Relaxed surfaces of Cu9Al7Te16 (P-4)

Miller indices refer to the conventional cell with roughly a = 8.5 Å, c = 12.0 Å. A slab's termination, or an adsorbate's site, needn't be the most stable one. Unless it was free, the lattice is the bulk crystal's, which may come from another functional.

A (201) slab (14 Al, 18 Cu and 32 Te atoms), relaxed in RPBE with the first 24 atoms held:
64
Lattice="8.6727 0 0 0 25.9761 0 0 0 21.9851" pbc="T T F"
Cu 2.139 6.48 9.699
Al 6.559 6.452 9.694
Al 2.114 19.431 9.72
Cu 6.534 19.456 9.734
Te 6.522 1.477 10.192
Te 2.129 14.432 10.21
Te 2.151 1.443 10.29
Te 6.544 14.416 10.255
Cu 4.336 2.802 10.716
Cu 0 2.875 10.742
Al 4.336 15.863 10.742
Cu 0 15.935 10.768
Te 4.364 10.813 11.218
Te 0.029 23.827 11.224
Te 8.644 10.815 11.293
Te 4.309 23.779 11.282
Cu 2.187 25.261 11.739
Al 6.49 25.296 11.725
Al 2.182 12.272 11.828
Cu 6.486 12.253 11.795
Te 2.132 7.195 12.242
Te 6.541 7.176 12.296
Te 2.202 20.19 12.304
Te 6.471 20.209 12.252
Te 4.321 12.032 6.924
Te 8.557 25.074 6.945
Te 0.044 12.077 7.076
Te 4.253 25.027 7.059
Te 2.283 8.519 8.032
Te 6.594 8.55 8.05
Cu 6.449 0.007 8.103
Al 6.425 12.858 8.108
Cu 2.268 13.002 8.078
Te 2.135 21.514 8.059
Te 6.535 21.503 8.059
Al 1.999 25.809 8.197
Al 0.133 9.956 8.729
Cu 4.437 9.987 8.681
Al 4.363 22.927 8.718
Cu 0.012 23.037 8.666
Te 0.102 4.93 9.03
Te 4.344 17.931 9.037
Te 8.627 17.973 9.067
Te 4.402 5.042 9.161
Al 4.006 8.156 10.449
Al 8.241 21.27 10.465
Al 1.523 4.673 11.604
Al 6.994 17.65 11.659
Cu 4.323 21.339 11.793
Cu 5.919 4.591 11.898
Cu 8.661 8.391 11.909
Cu 2.408 17.69 12.757
Al 3.681 1.17 13.181
Te 3.676 3.821 13.159
Te 8.147 3.885 13.2
Te 4.741 16.68 13.216
Te 0.157 16.657 13.389
Cu 8.212 1.342 13.631
Cu 4.477 14.177 13.84
Cu 0.11 14.151 13.921
Te 5.962 0.122 14.184
Te 1.64 0.009 14.274
Te 6.624 12.919 14.289
Te 2.31 12.91 14.362

A (201) slab (14 Al, 18 Cu and 32 Te atoms), relaxed in RPBE with the first 36 atoms held:
64
Lattice="8.6727 0 0 0 25.9761 0 0 0 21.9851" pbc="T T F"
Te 4.321 12.032 5.674
Te 8.557 25.074 5.695
Te 0.044 12.077 5.826
Te 4.253 25.027 5.809
Te 2.283 8.519 6.782
Te 6.594 8.55 6.8
Cu 2.268 13.002 6.828
Te 2.135 21.514 6.809
Te 6.535 21.503 6.809
Cu 6.449 0.007 6.853
Al 6.425 12.858 6.858
Al 1.999 25.809 6.947
Cu 4.437 9.987 7.431
Cu 0.012 23.037 7.416
Al 0.133 9.956 7.479
Al 4.363 22.927 7.468
Te 0.102 4.93 7.78
Te 4.344 17.931 7.787
Te 8.627 17.973 7.817
Te 4.402 5.042 7.911
Cu 2.139 6.48 8.449
Al 6.559 6.452 8.444
Al 2.114 19.431 8.47
Cu 6.534 19.456 8.484
Te 6.522 1.477 8.942
Te 2.151 1.443 9.04
Te 2.129 14.432 8.96
Te 6.544 14.416 9.005
Cu 4.336 2.802 9.466
Cu 0 2.875 9.492
Cu 0 15.935 9.518
Al 4.336 15.863 9.492
Te 4.364 10.813 9.968
Te 8.644 10.815 10.043
Te 0.029 23.827 9.974
Te 4.309 23.779 10.032
Al 8.229 21.287 9.24
Al 3.875 8.213 9.257
Al 1.411 4.795 10.44
Cu 5.768 4.694 10.527
Al 6.982 17.733 10.456
Al 6.502 25.283 10.454
Al 2.216 12.257 10.581
Cu 4.285 21.275 10.64
Cu 8.381 8.344 10.672
Cu 6.526 12.317 10.683
Cu 2.225 25.342 10.682
Te 6.048 7.333 10.906
Te 1.905 20.357 10.925
Te 1.996 7.337 11.123
Te 6.577 20.305 11.171
Cu 2.338 17.858 11.44
Te 3.596 3.851 11.883
Te 7.976 3.949 11.886
Te 4.666 16.778 11.935
Al 3.656 1.2 12
Te 0.148 16.692 12.126
Cu 8.202 1.43 12.403
Cu 4.466 14.269 12.599
Cu 0.13 14.19 12.673
Te 5.967 0.149 12.913
Te 1.599 0.08 13.13
Te 2.324 12.938 13.11
Te 6.617 13.023 13.13

A (201) slab with H added as an adsorbate (14 Al, 18 Cu, 1 H and 32 Te atoms), relaxed in RPBE with the first 36 atoms held:
65
Lattice="8.6727 0 0 0 25.9761 0 0 0 21.9851" pbc="T T F"
Te 4.321 12.032 5.674
Te 8.557 25.074 5.695
Te 0.044 12.077 5.826
Te 4.253 25.027 5.809
Te 2.283 8.519 6.782
Te 6.594 8.55 6.8
Cu 2.268 13.002 6.828
Te 2.135 21.514 6.809
Te 6.535 21.503 6.809
Cu 6.449 0.007 6.853
Al 6.425 12.858 6.858
Al 1.999 25.809 6.947
Cu 4.437 9.987 7.431
Cu 0.012 23.037 7.416
Al 0.133 9.956 7.479
Al 4.363 22.927 7.468
Te 0.102 4.93 7.78
Te 4.344 17.931 7.787
Te 8.627 17.973 7.817
Te 4.402 5.042 7.911
Cu 2.139 6.48 8.449
Al 6.559 6.452 8.444
Al 2.114 19.431 8.47
Cu 6.534 19.456 8.484
Te 6.522 1.477 8.942
Te 2.151 1.443 9.04
Te 2.129 14.432 8.96
Te 6.544 14.416 9.005
Cu 4.336 2.802 9.466
Cu 0 2.875 9.492
Cu 0 15.935 9.518
Al 4.336 15.863 9.492
Te 4.364 10.813 9.968
Te 8.644 10.815 10.043
Te 0.029 23.827 9.974
Te 4.309 23.779 10.032
Al 3.88 8.21 9.244
Al 8.237 21.282 9.244
Al 1.412 4.797 10.438
Cu 5.762 4.696 10.533
Cu 6.521 12.268 10.542
Al 6.993 17.742 10.47
Al 6.5 25.279 10.45
Al 2.217 12.259 10.587
Cu 4.275 21.265 10.62
Cu 8.384 8.338 10.669
Cu 2.215 25.333 10.681
Te 6.049 7.338 10.905
Te 1.887 20.382 10.913
Te 2.002 7.338 11.12
Te 6.57 20.311 11.17
Cu 2.329 17.88 11.399
Te 3.594 3.85 11.884
Te 7.978 3.951 11.887
Te 4.635 16.768 11.936
Al 3.655 1.196 11.986
Te 0.151 16.718 12.141
Cu 8.201 1.434 12.398
Cu 0.306 14.252 12.734
Cu 4.275 14.315 12.716
Te 5.967 0.15 12.909
Te 6.616 13.235 12.967
Te 1.598 0.085 13.132
Te 2.307 12.773 13.167
H 6.609 11.805 13.866

A (201) slab with H added as an adsorbate (14 Al, 18 Cu, 1 H and 32 Te atoms), relaxed in RPBE with the first 36 atoms held:
65
Lattice="8.6727 0 0 0 25.9761 0 0 0 21.9851" pbc="T T F"
Te 4.321 12.032 5.674
Te 8.557 25.074 5.695
Te 0.044 12.077 5.826
Te 4.253 25.027 5.809
Te 2.283 8.519 6.782
Te 6.594 8.55 6.8
Cu 2.268 13.002 6.828
Te 2.135 21.514 6.809
Te 6.535 21.503 6.809
Cu 6.449 0.007 6.853
Al 6.425 12.858 6.858
Al 1.999 25.809 6.947
Cu 4.437 9.987 7.431
Cu 0.012 23.037 7.416
Al 0.133 9.956 7.479
Al 4.363 22.927 7.468
Te 0.102 4.93 7.78
Te 4.344 17.931 7.787
Te 8.627 17.973 7.817
Te 4.402 5.042 7.911
Cu 2.139 6.48 8.449
Al 6.559 6.452 8.444
Al 2.114 19.431 8.47
Cu 6.534 19.456 8.484
Te 6.522 1.477 8.942
Te 2.151 1.443 9.04
Te 2.129 14.432 8.96
Te 6.544 14.416 9.005
Cu 4.336 2.802 9.466
Cu 0 2.875 9.492
Cu 0 15.935 9.518
Al 4.336 15.863 9.492
Te 4.364 10.813 9.968
Te 8.644 10.815 10.043
Te 0.029 23.827 9.974
Te 4.309 23.779 10.032
Al 8.24 21.28 9.24
Al 3.875 8.215 9.25
Al 1.414 4.795 10.437
Cu 5.764 4.696 10.53
Al 6.988 17.736 10.474
Al 6.5 25.279 10.45
Al 2.214 12.255 10.576
Cu 6.522 12.309 10.619
Cu 4.291 21.268 10.624
Cu 8.383 8.341 10.668
Cu 2.215 25.335 10.681
Te 6.048 7.337 10.906
Te 1.91 20.37 10.919
Te 1.998 7.336 11.121
Te 6.582 20.311 11.171
Cu 2.4 17.875 11.413
Te 3.596 3.849 11.884
Te 7.978 3.95 11.886
Te 4.682 16.732 11.943
Al 3.654 1.196 11.992
Te 0.198 16.745 12.121
Cu 8.201 1.434 12.398
Cu 4.379 14.209 12.597
Cu 0.153 14.246 12.677
Te 5.967 0.149 12.909
H 7.232 14.544 13.03
Te 1.598 0.083 13.132
Te 2.253 12.865 13.12
Te 6.538 12.877 13.16

A (201) slab with CO added as an adsorbate (14 Al, 1 C, 18 Cu, 1 O and 32 Te atoms), relaxed in RPBE with the first 36 atoms held:
66
Lattice="8.6727 0 0 0 25.9761 0 0 0 21.9851" pbc="T T F"
Te 2.31 12.91 6.373
Te 6.624 12.919 6.446
Te 1.64 0.009 6.462
Te 5.962 0.122 6.551
Cu 0.11 14.151 6.814
Cu 4.477 14.177 6.895
Cu 8.212 1.342 7.104
Te 0.157 16.657 7.346
Te 8.147 3.885 7.535
Te 4.741 16.68 7.519
Al 3.681 1.17 7.554
Te 3.676 3.821 7.576
Cu 2.408 17.69 7.978
Te 6.541 7.176 8.439
Te 2.202 20.19 8.431
Te 2.132 7.195 8.493
Te 6.471 20.209 8.483
Cu 5.919 4.591 8.837
Cu 8.661 8.391 8.826
Al 2.182 12.272 8.907
Cu 6.486 12.253 8.94
Cu 4.323 21.339 8.942
Cu 2.187 25.261 8.996
Al 6.49 25.296 9.01
Al 1.523 4.673 9.131
Al 6.994 17.65 9.076
Te 8.644 10.815 9.442
Te 4.364 10.813 9.518
Te 0.029 23.827 9.511
Te 4.309 23.779 9.453
Cu 4.336 2.802 10.019
Cu 0 2.875 9.993
Cu 0 15.935 9.968
Al 4.336 15.863 9.993
Al 4.006 8.156 10.286
Al 8.241 21.27 10.27
Te 6.552 14.387 10.543
Te 2.155 1.418 10.597
Te 2.13 14.402 10.573
Te 6.503 1.409 10.66
Al 2.277 19.319 10.93
Al 6.874 6.412 10.973
Cu 6.504 19.315 11.035
Cu 2.433 6.34 11.085
Te 4.674 5 11.551
Te 0.038 17.975 11.639
Te 0.312 4.879 11.725
Te 4.399 17.851 11.756
Al 0.211 9.925 11.986
Cu 4.536 9.972 12.04
Al 4.382 22.869 12
Cu 0.07 22.98 12.068
Te 6.699 8.5 12.643
Te 2.181 21.416 12.614
Te 6.563 21.44 12.642
Al 2.016 25.721 12.624
Te 2.379 8.481 12.683
Al 6.461 12.808 12.676
Cu 6.473 25.882 12.719
Cu 2.292 13.569 13.113
Te 0.098 12.028 13.646
Te 4.272 24.909 13.735
Te 4.333 11.992 13.791
Te 8.579 24.948 13.859
C 2.209 14.978 14.336
O 2.192 15.772 15.167

A (201) slab with CO added as an adsorbate (14 Al, 1 C, 18 Cu, 1 O and 32 Te atoms), relaxed in RPBE with the first 36 atoms held:
66
Lattice="8.6727 0 0 0 25.9761 0 0 0 21.9851" pbc="T T F"
Te 4.321 12.032 5.674
Te 8.557 25.074 5.695
Te 0.044 12.077 5.826
Te 4.253 25.027 5.809
Te 2.283 8.519 6.782
Te 6.594 8.55 6.8
Cu 2.268 13.002 6.828
Te 2.135 21.514 6.809
Te 6.535 21.503 6.809
Cu 6.449 0.007 6.853
Al 6.425 12.858 6.858
Al 1.999 25.809 6.947
Cu 4.437 9.987 7.431
Cu 0.012 23.037 7.416
Al 0.133 9.956 7.479
Al 4.363 22.927 7.468
Te 0.102 4.93 7.78
Te 4.344 17.931 7.787
Te 8.627 17.973 7.817
Te 4.402 5.042 7.911
Cu 2.139 6.48 8.449
Al 6.559 6.452 8.444
Al 2.114 19.431 8.47
Cu 6.534 19.456 8.484
Te 6.522 1.477 8.942
Te 2.151 1.443 9.04
Te 2.129 14.432 8.96
Te 6.544 14.416 9.005
Cu 4.336 2.802 9.466
Cu 0 2.875 9.492
Cu 0 15.935 9.518
Al 4.336 15.863 9.492
Te 4.364 10.813 9.968
Te 8.644 10.815 10.043
Te 0.029 23.827 9.974
Te 4.309 23.779 10.032
Al 8.228 21.285 9.243
Al 3.865 8.217 9.284
Al 1.398 4.813 10.436
Al 6.978 17.732 10.456
Al 6.501 25.283 10.455
Cu 5.744 4.711 10.552
Al 2.207 12.258 10.58
Cu 4.282 21.276 10.637
Cu 6.532 12.315 10.681
Cu 2.216 25.338 10.682
Te 6.066 7.347 10.865
Te 1.902 20.356 10.924
Te 1.994 7.339 11.126
Te 6.572 20.304 11.172
Cu 2.33 17.854 11.432
Cu 8.407 8.648 11.5
Te 3.581 3.856 11.879
Te 7.971 3.952 11.886
Te 4.661 16.786 11.933
Al 3.651 1.206 11.987
Te 0.144 16.692 12.126
Cu 8.195 1.432 12.394
Cu 4.453 14.279 12.593
Cu 0.119 14.187 12.668
Te 5.961 0.153 12.911
Te 1.597 0.089 13.13
Te 2.317 12.949 13.108
Te 6.601 13.037 13.125
C 8.197 8.898 13.344
O 8.084 9.026 14.48

A (201) slab with CO added as an adsorbate (14 Al, 1 C, 18 Cu, 1 O and 32 Te atoms), relaxed in RPBE with the first 36 atoms held:
66
Lattice="8.6727 0 0 0 25.9761 0 0 0 21.9851" pbc="T T F"
Te 2.31 12.91 6.373
Te 6.624 12.919 6.446
Te 1.64 0.009 6.462
Te 5.962 0.122 6.551
Cu 0.11 14.151 6.814
Cu 4.477 14.177 6.895
Cu 8.212 1.342 7.104
Te 0.157 16.657 7.346
Te 8.147 3.885 7.535
Te 4.741 16.68 7.519
Al 3.681 1.17 7.554
Te 3.676 3.821 7.576
Cu 2.408 17.69 7.978
Te 6.541 7.176 8.439
Te 2.202 20.19 8.431
Te 2.132 7.195 8.493
Te 6.471 20.209 8.483
Cu 5.919 4.591 8.837
Cu 8.661 8.391 8.826
Al 2.182 12.272 8.907
Cu 6.486 12.253 8.94
Cu 4.323 21.339 8.942
Cu 2.187 25.261 8.996
Al 6.49 25.296 9.01
Al 1.523 4.673 9.131
Al 6.994 17.65 9.076
Te 8.644 10.815 9.442
Te 4.364 10.813 9.518
Te 0.029 23.827 9.511
Te 4.309 23.779 9.453
Cu 4.336 2.802 10.019
Cu 0 2.875 9.993
Cu 0 15.935 9.968
Al 4.336 15.863 9.993
Al 4.006 8.156 10.286
Al 8.241 21.27 10.27
Te 6.561 14.375 10.528
Te 2.155 1.417 10.597
Te 2.132 14.413 10.571
Te 6.503 1.409 10.66
Al 2.278 19.327 10.931
Al 6.873 6.407 10.972
Cu 6.504 19.314 11.035
Cu 2.427 6.346 11.087
Te 4.668 5 11.552
Te 0.042 17.977 11.638
Te 0.31 4.876 11.726
Te 4.396 17.852 11.756
Al 0.192 9.934 11.995
Cu 4.515 9.938 12.04
Al 4.384 22.872 12
Cu 0.072 22.98 12.068
Te 6.686 8.492 12.643
Te 2.185 21.419 12.617
Te 6.564 21.439 12.642
Al 2.017 25.722 12.623
Te 2.351 8.481 12.69
Cu 2.399 12.977 12.695
Cu 6.475 25.882 12.719
Al 6.567 13.086 12.877
Te 0.184 12.024 13.696
Te 4.274 24.911 13.735
Te 4.445 11.947 13.815
Te 8.581 24.948 13.86
C 6.561 14.714 14.205
O 6.469 15.552 14.976

A (201) slab (14 Al, 18 Cu and 32 Te atoms), relaxed in RPBE with the first 36 atoms held:
64
Lattice="8.6727 0 0 0 25.9761 0 0 0 21.9851" pbc="T T F"
Te 2.31 12.91 6.373
Te 6.624 12.919 6.446
Te 1.64 0.009 6.462
Te 5.962 0.122 6.551
Cu 0.11 14.151 6.814
Cu 4.477 14.177 6.895
Cu 8.212 1.342 7.104
Te 0.157 16.657 7.346
Te 8.147 3.885 7.535
Te 4.741 16.68 7.519
Al 3.681 1.17 7.554
Te 3.676 3.821 7.576
Cu 2.408 17.69 7.978
Te 6.541 7.176 8.439
Te 2.202 20.19 8.431
Te 2.132 7.195 8.493
Te 6.471 20.209 8.483
Cu 5.919 4.591 8.837
Cu 8.661 8.391 8.826
Al 2.182 12.272 8.907
Cu 6.486 12.253 8.94
Cu 4.323 21.339 8.942
Cu 2.187 25.261 8.996
Al 6.49 25.296 9.01
Al 1.523 4.673 9.131
Al 6.994 17.65 9.076
Te 8.644 10.815 9.442
Te 4.364 10.813 9.518
Te 0.029 23.827 9.511
Te 4.309 23.779 9.453
Cu 4.336 2.802 10.019
Cu 0 2.875 9.993
Cu 0 15.935 9.968
Al 4.336 15.863 9.993
Al 4.006 8.156 10.286
Al 8.241 21.27 10.27
Te 6.552 14.385 10.538
Te 2.155 1.417 10.597
Te 2.124 14.413 10.566
Te 6.503 1.408 10.661
Al 2.276 19.315 10.93
Al 6.874 6.404 10.966
Cu 6.499 19.31 11.036
Cu 2.434 6.336 11.081
Te 4.674 4.996 11.553
Te 0.036 17.971 11.641
Te 0.311 4.878 11.725
Te 4.395 17.846 11.761
Al 0.216 9.92 11.991
Al 4.381 22.868 12
Cu 4.547 9.967 12.052
Cu 0.069 22.979 12.069
Te 6.705 8.488 12.639
Te 2.18 21.414 12.613
Te 6.562 21.438 12.639
Al 2.016 25.721 12.623
Te 2.384 8.474 12.68
Al 6.473 12.792 12.656
Cu 2.335 12.967 12.683
Cu 6.472 25.88 12.72
Te 0.11 12.022 13.668
Te 4.272 24.908 13.735
Te 4.377 11.974 13.846
Te 8.578 24.947 13.859
